Relaxed structures from a DFT study of Si on Al's site at the threading edge (a-type) dislocation in AlN (P63mc)

They can include metastable forms and reference structures, such as a clean host or a free molecule. Learned potentials proposed many of the starting structures, and made any amorphous part.

The defect in the dipole's cell (Al339N340Si, charge -2, net moment 1 μB), relaxed in r2SCAN:
680
Lattice="26.4386 0 -0.0002 1.6211 26.9622 -0.0001 0 0 9.9566" pbc="T T T"
Al 19.97 21.8 0.027
N 22.242 16.198 1.719
N 9.001 9.065 1.827
N 23.65 18.909 1.813
N 22.153 0.135 1.899
N 18.884 0.194 1.902
N 25.456 0.239 1.897
N 2.344 0.418 1.896
N 15.542 0.408 1.902
N 5.66 0.597 1.899
N 12.226 0.602 1.902
N 8.945 0.684 1.902
N 20.545 2.82 1.898
N 23.773 2.819 1.898
N 0.606 2.922 1.898
N 17.298 2.917 1.902
N 3.922 3.095 1.9
N 13.987 3.11 1.904
N 7.281 3.308 1.904
N 10.631 3.325 1.906
N 18.994 5.531 1.898
N 22.169 5.479 1.896
N 25.352 5.51 1.897
N 2.137 5.63 1.901
N 15.789 5.662 1.905
N 5.43 5.845 1.909
N 12.498 5.891 1.913
N 8.979 6.258 1.937
N 20.66 8.199 1.889
N 23.72 8.178 1.888
N 17.624 8.312 1.889
N 26.775 8.257 1.889
N 3.344 8.436 1.886
N 14.644 8.501 1.887
N 6.23 8.724 1.863
N 11.778 8.781 1.862
N 22.205 10.886 1.88
N 25.191 10.92 1.879
N 19.231 10.987 1.88
N 1.705 11.087 1.883
N 16.301 11.186 1.883
N 4.61 11.343 1.878
N 13.397 11.408 1.876
N 7.501 11.609 1.864
N 10.496 11.631 1.863
N 20.749 13.634 1.866
N 23.695 13.572 1.865
N 26.622 13.733 1.878
N 17.851 13.882 1.881
N 3.084 13.992 1.881
N 14.928 14.074 1.877
N 6.007 14.218 1.876
N 8.999 14.306 1.874
N 11.996 14.254 1.875
N 25.128 16.347 1.856
N 1.56 16.646 1.875
N 19.408 16.58 1.871
N 16.464 16.752 1.868
N 4.496 16.857 1.879
N 13.508 16.908 1.876
N 7.488 16.972 1.88
N 10.506 16.987 1.879
N 21.099 19.254 1.886
N 26.407 19.291 1.862
N 18.075 19.418 1.852
N 2.906 19.493 1.876
N 5.923 19.62 1.882
N 15.078 19.562 1.876
N 8.98 19.676 1.884
N 12.041 19.655 1.882
N 24.117 21.757 1.876
N 19.873 22.028 1.879
N 27.42 22.033 1.885
N 4.191 22.206 1.888
N 16.776 22.173 1.881
N 7.366 22.312 1.889
N 10.519 22.342 1.89
N 13.654 22.293 1.888
N 22.124 24.388 1.902
N 25.503 24.501 1.893
N 2.407 24.712 1.891
N 18.689 24.692 1.897
N 5.692 24.881 1.893
N 15.395 24.869 1.895
N 8.935 24.98 1.895
N 12.157 24.977 1.896
Al 22.234 17.938 2.426
Al 22.733 20.45 2.436
Al 25.872 21.033 2.449
Al 18.352 21.213 2.446
Al 22.151 1.937 2.475
Al 18.907 1.992 2.477
Al 25.423 2.032 2.476
Al 2.294 2.204 2.478
Al 15.607 2.187 2.481
Al 5.631 2.394 2.479
Al 12.28 2.396 2.481
Al 8.959 2.492 2.48
Al 20.569 4.613 2.481
Al 23.762 4.613 2.48
Al 0.547 4.71 2.482
Al 17.366 4.709 2.483
Al 3.82 4.877 2.485
Al 14.105 4.893 2.487
Al 7.173 5.089 2.509
Al 10.743 5.112 2.504
Al 19.105 7.326 2.485
Al 22.182 7.272 2.484
Al 25.271 7.303 2.485
Al 1.906 7.418 2.488
Al 16.06 7.455 2.488
Al 4.916 7.608 2.491
Al 13.079 7.652 2.49
Al 7.76 7.914 2.493
Al 10.271 7.956 2.5
Al 20.689 9.991 2.483
Al 23.707 9.967 2.484
Al 26.715 10.048 2.485
Al 17.705 10.112 2.484
Al 3.24 10.232 2.485
Al 14.771 10.305 2.482
Al 6.145 10.502 2.48
Al 11.874 10.554 2.48
Al 9.006 10.762 2.479
Al 22.203 12.664 2.485
Al 25.198 12.698 2.484
Al 19.233 12.779 2.482
Al 1.705 12.88 2.483
Al 16.329 12.997 2.479
Al 4.612 13.134 2.481
Al 13.413 13.199 2.479
Al 7.524 13.362 2.483
Al 10.49 13.383 2.483
Al 23.715 15.334 2.458
Al 20.72 15.414 2.457
Al 26.638 15.519 2.48
Al 17.879 15.708 2.473
Al 3.088 15.79 2.479
Al 14.95 15.877 2.474
Al 6.02 15.995 2.482
Al 11.995 16.032 2.48
Al 9.004 16.079 2.482
Al 25.106 18.125 2.467
Al 1.491 18.45 2.474
Al 19.533 18.456 2.457
Al 4.445 18.646 2.478
Al 16.557 18.563 2.462
Al 13.549 18.7 2.475
Al 7.467 18.755 2.48
Al 10.512 18.772 2.479
Al 2.635 21.267 2.465
Al 5.807 21.404 2.473
Al 12.086 21.444 2.475
Al 15.208 21.353 2.469
Al 8.955 21.462 2.476
Al 23.838 23.554 2.451
Al 20.303 23.658 2.461
Al 27.223 23.807 2.463
Al 17.013 23.936 2.463
Al 4.086 23.988 2.469
Al 7.336 24.1 2.473
Al 10.55 24.131 2.475
Al 13.761 24.077 2.472
Al 22.123 26.212 2.467
Al 25.438 26.3 2.467
Al 18.788 26.443 2.476
Al 2.335 26.495 2.472
Al 15.474 26.648 2.476
Al 5.655 26.67 2.474
Al 8.94 26.775 2.475
Al 12.196 26.77 2.476
N 7.725 7.836 4.348
N 10.299 7.859 4.35
N 9.008 10.732 4.336
N 23.707 15.313 4.327
N 20.72 15.369 4.327
N 22.195 17.889 4.281
N 25.109 18.087 4.33
N 19.471 18.347 4.347
N 22.858 20.523 4.328
N 18.25 21.184 4.344
N 18.904 2.025 4.39
N 22.156 1.967 4.388
N 25.429 2.064 4.386
N 2.299 2.237 4.388
N 15.605 2.219 4.393
N 5.637 2.425 4.393
N 12.272 2.429 4.396
N 8.958 2.519 4.395
N 20.571 4.63 4.386
N 23.765 4.631 4.385
N 0.547 4.732 4.386
N 17.368 4.728 4.389
N 3.818 4.902 4.39
N 14.107 4.915 4.394
N 7.194 5.129 4.398
N 10.726 5.145 4.402
N 19.11 7.323 4.378
N 22.184 7.274 4.378
N 25.269 7.305 4.378
N 1.895 7.414 4.375
N 16.075 7.444 4.377
N 4.886 7.587 4.369
N 13.112 7.624 4.37
N 20.688 9.977 4.372
N 23.709 9.957 4.372
N 26.721 10.036 4.372
N 17.7 10.09 4.372
N 3.247 10.213 4.372
N 14.766 10.28 4.372
N 6.149 10.475 4.362
N 11.87 10.522 4.36
N 22.204 12.647 4.368
N 19.221 12.748 4.367
N 25.206 12.682 4.367
N 1.721 12.857 4.37
N 16.313 12.964 4.369
N 4.628 13.11 4.369
N 13.397 13.171 4.367
N 7.534 13.34 4.359
N 10.482 13.36 4.358
N 26.65 15.494 4.362
N 17.858 15.658 4.363
N 3.102 15.766 4.368
N 14.929 15.846 4.366
N 6.03 15.977 4.367
N 11.981 16.012 4.366
N 9.002 16.063 4.366
N 1.495 18.424 4.363
N 16.521 18.528 4.359
N 4.448 18.632 4.371
N 7.465 18.748 4.372
N 13.529 18.684 4.37
N 10.503 18.763 4.372
N 25.909 21.042 4.372
N 2.644 21.271 4.378
N 5.807 21.409 4.379
N 12.074 21.446 4.378
N 15.181 21.351 4.373
N 8.95 21.467 4.379
N 23.861 23.597 4.381
N 20.348 23.718 4.384
N 27.233 23.839 4.38
N 4.09 24.012 4.382
N 16.997 23.974 4.382
N 7.336 24.118 4.383
N 10.545 24.147 4.383
N 13.751 24.098 4.383
N 22.127 26.256 4.392
N 25.449 26.341 4.385
N 2.343 26.531 4.384
N 18.79 26.477 4.392
N 5.661 26.701 4.387
N 15.464 26.685 4.39
N 8.941 26.8 4.388
N 12.19 26.796 4.389
Al 5.421 5.851 4.946
Al 12.52 5.891 4.946
Al 8.997 6.31 4.868
Al 9.004 9.006 4.948
Al 22.22 16.223 4.949
Al 19.394 16.575 4.944
Al 23.57 18.906 4.918
Al 21.042 19.318 4.929
Al 24.116 21.759 4.932
Al 22.143 0.144 4.96
Al 18.875 0.199 4.963
Al 25.45 0.26 4.96
Al 2.341 0.443 4.963
Al 15.557 0.408 4.968
Al 5.663 0.618 4.964
Al 12.236 0.613 4.966
Al 8.952 0.697 4.964
Al 20.541 2.826 4.965
Al 23.77 2.83 4.964
Al 0.603 2.941 4.964
Al 17.299 2.925 4.965
Al 3.921 3.118 4.963
Al 13.996 3.121 4.965
Al 7.285 3.333 4.958
Al 10.637 3.341 4.959
Al 18.998 5.532 4.966
Al 22.167 5.482 4.967
Al 25.347 5.517 4.966
Al 2.127 5.64 4.962
Al 15.802 5.665 4.962
Al 20.659 8.193 4.97
Al 23.718 8.174 4.971
Al 17.627 8.301 4.97
Al 26.772 8.251 4.971
Al 3.339 8.423 4.971
Al 14.653 8.483 4.97
Al 6.235 8.692 4.962
Al 11.776 8.743 4.962
Al 22.202 10.876 4.972
Al 25.196 10.91 4.974
Al 19.222 10.973 4.971
Al 1.715 11.073 4.972
Al 16.293 11.169 4.968
Al 4.623 11.323 4.97
Al 13.389 11.387 4.969
Al 7.516 11.582 4.968
Al 10.49 11.604 4.968
Al 20.733 13.628 4.966
Al 23.696 13.572 4.968
Al 26.634 13.723 4.97
Al 17.835 13.869 4.962
Al 3.1 13.976 4.969
Al 14.919 14.06 4.966
Al 6.023 14.201 4.97
Al 11.989 14.239 4.969
Al 9.004 14.294 4.969
Al 25.119 16.349 4.959
Al 1.565 16.635 4.966
Al 16.462 16.747 4.961
Al 4.503 16.845 4.97
Al 13.507 16.899 4.967
Al 7.493 16.965 4.971
Al 10.508 16.981 4.97
Al 26.363 19.277 4.962
Al 18.092 19.414 4.954
Al 2.886 19.484 4.969
Al 5.917 19.618 4.971
Al 15.091 19.558 4.964
Al 8.982 19.675 4.97
Al 12.048 19.653 4.969
Al 19.914 21.91 4.983
Al 27.406 22.044 4.955
Al 4.182 22.217 4.965
Al 16.809 22.172 4.965
Al 7.366 22.321 4.967
Al 10.527 22.347 4.968
Al 13.673 22.295 4.967
Al 22.093 24.392 4.957
Al 25.484 24.521 4.954
Al 2.396 24.734 4.961
Al 18.728 24.652 4.977
Al 5.69 24.9 4.964
Al 15.417 24.874 4.965
Al 8.941 24.993 4.966
Al 12.169 24.986 4.966
N 6.23 8.724 6.841
N 11.778 8.781 6.84
N 9.001 9.065 6.805
N 7.501 11.609 6.842
N 10.496 11.631 6.841
N 22.242 16.198 6.802
N 25.127 16.342 6.839
N 19.406 16.571 6.845
N 23.646 18.899 6.771
N 21.094 19.235 6.848
N 26.407 19.291 6.843
N 18.074 19.414 6.834
N 24.128 21.763 6.846
N 19.878 22.017 6.797
N 22.152 0.133 6.877
N 18.883 0.191 6.881
N 25.456 0.239 6.875
N 2.344 0.418 6.875
N 15.544 0.405 6.881
N 5.66 0.597 6.878
N 12.227 0.601 6.88
N 8.945 0.684 6.88
N 20.544 2.82 6.877
N 23.773 2.818 6.876
N 0.606 2.922 6.877
N 17.299 2.916 6.881
N 3.922 3.094 6.879
N 13.988 3.109 6.883
N 7.281 3.308 6.882
N 10.631 3.324 6.885
N 18.994 5.531 6.877
N 22.169 5.479 6.874
N 25.351 5.51 6.875
N 2.137 5.63 6.88
N 15.789 5.662 6.883
N 5.43 5.845 6.887
N 12.498 5.89 6.892
N 8.979 6.258 6.915
N 20.66 8.199 6.867
N 23.72 8.178 6.867
N 17.624 8.311 6.868
N 26.775 8.256 6.868
N 3.344 8.436 6.864
N 14.644 8.501 6.865
N 22.205 10.887 6.858
N 25.192 10.919 6.86
N 19.231 10.986 6.86
N 1.706 11.086 6.861
N 16.3 11.185 6.861
N 4.61 11.343 6.857
N 13.396 11.407 6.855
N 20.744 13.641 6.853
N 23.699 13.579 6.852
N 26.625 13.732 6.852
N 17.847 13.881 6.855
N 3.085 13.992 6.859
N 14.927 14.074 6.855
N 6.007 14.218 6.854
N 8.999 14.306 6.852
N 11.995 14.254 6.853
N 1.562 16.647 6.856
N 16.462 16.752 6.851
N 4.497 16.858 6.857
N 13.507 16.908 6.855
N 7.489 16.972 6.858
N 10.506 16.988 6.858
N 2.906 19.493 6.854
N 5.924 19.621 6.86
N 15.079 19.561 6.855
N 8.981 19.676 6.862
N 12.041 19.655 6.861
N 27.421 22.033 6.858
N 4.191 22.206 6.865
N 16.783 22.172 6.851
N 7.367 22.312 6.867
N 10.52 22.342 6.867
N 13.657 22.292 6.864
N 22.128 24.382 6.882
N 25.504 24.502 6.872
N 2.407 24.712 6.869
N 18.692 24.682 6.881
N 5.692 24.881 6.871
N 15.396 24.867 6.872
N 8.936 24.98 6.873
N 12.157 24.976 6.874
Al 23.705 15.343 7.438
Al 20.73 15.422 7.434
Al 17.879 15.705 7.446
Al 22.238 17.927 7.414
Al 25.102 18.124 7.439
Al 19.527 18.443 7.449
Al 22.779 20.445 7.419
Al 25.88 21.035 7.432
Al 18.357 21.21 7.437
Al 2.636 21.268 7.443
Al 23.844 23.553 7.436
Al 27.225 23.807 7.441
Al 17.009 23.933 7.446
Al 4.086 23.988 7.447
Al 22.122 26.208 7.449
Al 25.438 26.3 7.447
Al 2.335 26.495 7.45
Al 22.15 1.936 7.454
Al 18.907 1.99 7.457
Al 25.423 2.032 7.455
Al 2.294 2.204 7.456
Al 15.608 2.185 7.46
Al 5.631 2.393 7.457
Al 12.281 2.396 7.459
Al 8.96 2.492 7.458
Al 20.568 4.613 7.459
Al 23.762 4.613 7.459
Al 0.547 4.71 7.46
Al 17.366 4.708 7.461
Al 3.82 4.877 7.463
Al 14.105 4.892 7.465
Al 7.173 5.089 7.487
Al 10.743 5.112 7.482
Al 19.105 7.325 7.464
Al 22.182 7.272 7.462
Al 25.271 7.303 7.463
Al 1.906 7.418 7.467
Al 16.06 7.455 7.466
Al 4.916 7.608 7.469
Al 13.08 7.652 7.469
Al 7.76 7.914 7.471
Al 10.271 7.956 7.479
Al 20.689 9.991 7.461
Al 23.706 9.967 7.462
Al 26.716 10.048 7.463
Al 17.704 10.111 7.462
Al 3.24 10.232 7.463
Al 14.771 10.305 7.46
Al 6.145 10.502 7.458
Al 11.873 10.554 7.458
Al 9.006 10.762 7.457
Al 22.203 12.667 7.453
Al 25.2 12.7 7.456
Al 19.23 12.78 7.453
Al 1.706 12.879 7.459
Al 16.328 12.997 7.455
Al 4.613 13.134 7.459
Al 13.412 13.199 7.457
Al 7.525 13.362 7.462
Al 10.489 13.383 7.461
Al 26.639 15.517 7.451
Al 3.089 15.79 7.457
Al 14.949 15.877 7.453
Al 6.021 15.995 7.461
Al 11.994 16.032 7.459
Al 9.004 16.078 7.461
Al 1.491 18.45 7.453
Al 4.445 18.646 7.457
Al 16.555 18.563 7.451
Al 13.549 18.7 7.455
Al 7.467 18.756 7.458
Al 10.512 18.772 7.458
Al 5.807 21.404 7.451
Al 12.087 21.444 7.453
Al 15.212 21.353 7.45
Al 8.955 21.463 7.454
Al 20.311 23.637 7.454
Al 7.336 24.1 7.452
Al 10.55 24.131 7.453
Al 13.761 24.076 7.45
Al 18.79 26.437 7.46
Al 15.474 26.647 7.454
Al 5.656 26.67 7.452
Al 8.94 26.775 7.454
Al 12.196 26.77 7.454
N 4.886 7.588 9.347
N 13.112 7.624 9.349
N 7.725 7.836 9.326
N 10.299 7.86 9.328
N 6.149 10.475 9.34
N 11.87 10.522 9.339
N 9.008 10.732 9.314
N 22.204 12.649 9.339
N 25.198 12.698 9.342
N 19.23 12.764 9.342
N 1.719 12.858 9.348
N 16.315 12.963 9.348
N 4.627 13.11 9.347
N 13.398 13.171 9.345
N 7.534 13.34 9.337
N 10.482 13.36 9.336
N 26.631 15.487 9.337
N 17.882 15.647 9.341
N 3.096 15.763 9.347
N 14.938 15.845 9.345
N 6.028 15.977 9.346
N 11.984 16.012 9.345
N 9.003 16.063 9.345
N 22.21 17.818 9.31
N 25.112 18.081 9.305
N 19.475 18.326 9.321
N 1.495 18.422 9.342
N 16.525 18.527 9.342
N 4.449 18.631 9.349
N 13.531 18.683 9.348
N 22.973 20.47 9.276
N 18.202 21.202 9.316
N 18.904 2.022 9.369
N 22.156 1.966 9.367
N 25.429 2.064 9.364
N 2.299 2.238 9.366
N 15.605 2.218 9.371
N 5.637 2.425 9.372
N 12.272 2.43 9.374
N 8.958 2.519 9.373
N 20.571 4.63 9.364
N 23.765 4.632 9.363
N 0.546 4.732 9.364
N 17.368 4.728 9.367
N 3.818 4.903 9.369
N 14.108 4.915 9.372
N 7.194 5.129 9.376
N 10.726 5.146 9.38
N 19.111 7.324 9.356
N 22.184 7.275 9.356
N 25.269 7.306 9.356
N 1.894 7.416 9.354
N 16.076 7.444 9.355
N 20.688 9.98 9.35
N 23.709 9.96 9.35
N 26.719 10.04 9.351
N 17.702 10.094 9.351
N 3.247 10.213 9.35
N 14.766 10.279 9.35
N 20.798 15.41 9.356
N 23.632 15.358 9.355
N 7.465 18.747 9.351
N 10.503 18.763 9.351
N 25.94 21.048 9.352
N 2.652 21.271 9.356
N 5.808 21.409 9.357
N 12.069 21.446 9.356
N 15.164 21.353 9.352
N 8.949 21.467 9.357
N 23.866 23.585 9.363
N 20.344 23.703 9.365
N 27.238 23.841 9.358
N 4.092 24.012 9.36
N 16.987 23.979 9.362
N 7.336 24.119 9.362
N 10.544 24.148 9.362
N 13.747 24.1 9.362
N 22.128 26.251 9.371
N 25.449 26.339 9.363
N 2.344 26.533 9.362
N 18.79 26.472 9.372
N 5.661 26.701 9.365
N 15.462 26.688 9.368
N 8.94 26.801 9.366
N 12.189 26.797 9.367
Al 8.997 6.31 9.846
Al 22.142 0.141 9.937
Al 18.874 0.193 9.94
Al 25.45 0.259 9.939
Al 2.342 0.444 9.942
Al 15.558 0.405 9.946
Al 5.663 0.618 9.942
Al 12.236 0.614 9.944
Al 8.951 0.698 9.942
Al 20.54 2.825 9.943
Al 23.77 2.83 9.942
Al 0.603 2.941 9.942
Al 17.299 2.924 9.943
Al 3.921 3.118 9.941
Al 13.996 3.12 9.943
Al 7.284 3.333 9.936
Al 10.637 3.341 9.937
Al 18.998 5.532 9.944
Al 22.167 5.483 9.945
Al 25.347 5.518 9.944
Al 2.127 5.64 9.94
Al 15.803 5.665 9.94
Al 5.421 5.852 9.925
Al 12.52 5.891 9.924
Al 20.659 8.194 9.949
Al 23.718 8.175 9.949
Al 17.628 8.303 9.948
Al 26.771 8.253 9.949
Al 3.339 8.424 9.95
Al 14.653 8.482 9.949
Al 6.235 8.692 9.94
Al 11.776 8.743 9.941
Al 9.004 9.006 9.927
Al 19.224 10.979 9.948
Al 16.292 11.168 9.947
Al 4.623 11.323 9.948
Al 13.389 11.386 9.947
Al 7.516 11.582 9.946
Al 10.49 11.604 9.946
Al 17.834 13.866 9.946
Al 3.099 13.974 9.948
Al 14.92 14.059 9.945
Al 6.022 14.201 9.949
Al 11.989 14.239 9.948
Al 9.004 14.294 9.947
Si 22.217 16.239 9.918
Al 25.124 16.361 9.948
Al 1.558 16.633 9.942
Al 19.389 16.595 9.939
Al 16.474 16.746 9.935
Al 4.499 16.844 9.948
Al 13.512 16.899 9.945
Al 7.492 16.964 9.949
Al 10.51 16.981 9.948
Al 23.579 18.889 9.924
Al 26.364 19.279 9.936
Al 18.113 19.43 9.918
Al 2.887 19.484 9.947
Al 20.995 19.496 9.903
Al 5.917 19.618 9.949
Al 15.095 19.56 9.941
Al 8.982 19.675 9.948
Al 12.049 19.653 9.947
Al 24.145 21.742 9.911
Al 27.42 22.047 9.937
Al 4.186 22.217 9.943
Al 16.792 22.177 9.944
Al 7.366 22.321 9.946
Al 10.525 22.348 9.946
Al 13.665 22.296 9.946
Al 22.083 24.378 9.932
Al 25.484 24.518 9.932
Al 18.735 24.633 9.948
Al 2.398 24.736 9.939
Al 5.691 24.9 9.943
Al 15.414 24.878 9.944
Al 8.941 24.994 9.944
Al 12.167 24.987 9.944
Al 22.202 10.876 9.951
Al 25.194 10.916 9.95
Al 1.715 11.073 9.951
Al 20.743 13.619 9.953
Al 23.685 13.565 9.955
Al 26.635 13.722 9.952
